Relaxed surfaces of Fe3Se4 (Fd-3m)

Miller indices refer to the conventional cell with roughly a = 10.4 Å. A slab's termination, or an adsorbate's site, needn't be the most stable one. Unless it was free, the lattice is the bulk crystal's, which may come from another functional.

A (111) slab (24 Fe and 32 Se atoms, net moment 31.3 μB), relaxed in r2SCAN with the first 22 atoms held:
56
Lattice="7.3825 0 0 0 12.7868 0 0 0 26.1956" pbc="T T F"
Se 5.537 1.148 11.62
Se 3.763 4.221 11.62
Se 7.311 4.221 11.62
Se 1.846 7.541 11.62
Se 0.071 10.615 11.62
Se 3.62 10.615 11.62
Se 1.846 1.066 11.678
Se 5.537 7.459 11.678
Fe 0 2.131 13.098
Fe 3.691 2.131 13.098
Fe 5.537 5.328 13.098
Fe 0 8.525 13.098
Fe 3.691 8.525 13.098
Fe 1.846 11.721 13.098
Se 5.537 3.197 14.517
Se 1.846 9.59 14.517
Se 0.071 0.041 14.576
Se 3.62 0.041 14.576
Se 1.846 3.114 14.576
Se 3.763 6.435 14.576
Se 7.311 6.435 14.576
Se 5.537 9.508 14.576
Se 3.612 2.046 8.113
Se 0.042 2.071 8.143
Se 5.503 5.375 8.181
Se 3.517 8.463 8.423
Se 7.302 8.539 8.356
Se 1.69 11.621 8.414
Se 1.824 5.426 8.564
Se 5.647 11.671 8.551
Fe 5.51 1.171 9.231
Fe 3.743 4.152 9.227
Fe 7.283 4.185 9.235
Fe 3.61 10.625 9.209
Fe 1.832 0.983 9.267
Fe 5.486 7.508 9.278
Fe 1.465 9.355 9.893
Fe 1.843 5.334 10.875
Fe 5.551 11.716 10.867
Fe 1.86 5.333 15.328
Fe 5.534 11.716 15.32
Fe 5.156 7.694 16.302
Fe 5.524 3.28 16.929
Fe 1.795 9.541 16.917
Fe 0.051 0.11 16.969
Fe 3.591 0.077 16.96
Fe 1.819 3.092 16.964
Fe 7.302 6.424 16.987
Se 1.956 5.378 17.645
Se 5.515 11.623 17.631
Se 5.381 5.428 17.782
Se 3.61 8.51 17.84
Se 7.208 8.586 17.772
Se 1.811 11.674 18.015
Se 3.734 2.191 18.052
Se 7.303 2.216 18.082

A (111) slab (12 Fe and 16 Se atoms, net moment 17.4 μB), relaxed in r2SCAN with the first 11 atoms held:
28
Lattice="7.3825 0 0 -3.6912 6.3934 0 0 0 25.4421" pbc="T T F"
Se 1.846 3.197 11.504
Se 3.763 0.041 11.562
Se 7.311 0.041 11.562
Se 5.537 3.114 11.562
Fe -1.846 5.328 12.344
Fe 5.537 1.066 13.098
Fe 1.846 3.197 13.851
Se -0.071 2.09 14.634
Se 3.763 2.09 14.634
Se 1.846 5.41 14.634
Se -1.846 5.328 14.692
Fe 1.846 3.197 7.736
Fe -1.846 5.328 7.807
Se 1.846 1.067 8.604
Se 0.001 4.262 8.604
Se 3.69 4.262 8.604
Se 5.537 1.066 8.655
Fe -0.046 2.105 10.06
Fe 3.737 2.105 10.06
Fe 1.846 5.381 10.06
Fe -1.846 3.232 16.24
Fe -3.661 6.376 16.24
Fe -0.031 6.376 16.24
Fe 1.846 3.197 16.68
Se 5.537 1.066 17.504
Se 1.846 1.026 17.599
Se -0.034 4.282 17.599
Se 3.725 4.282 17.599
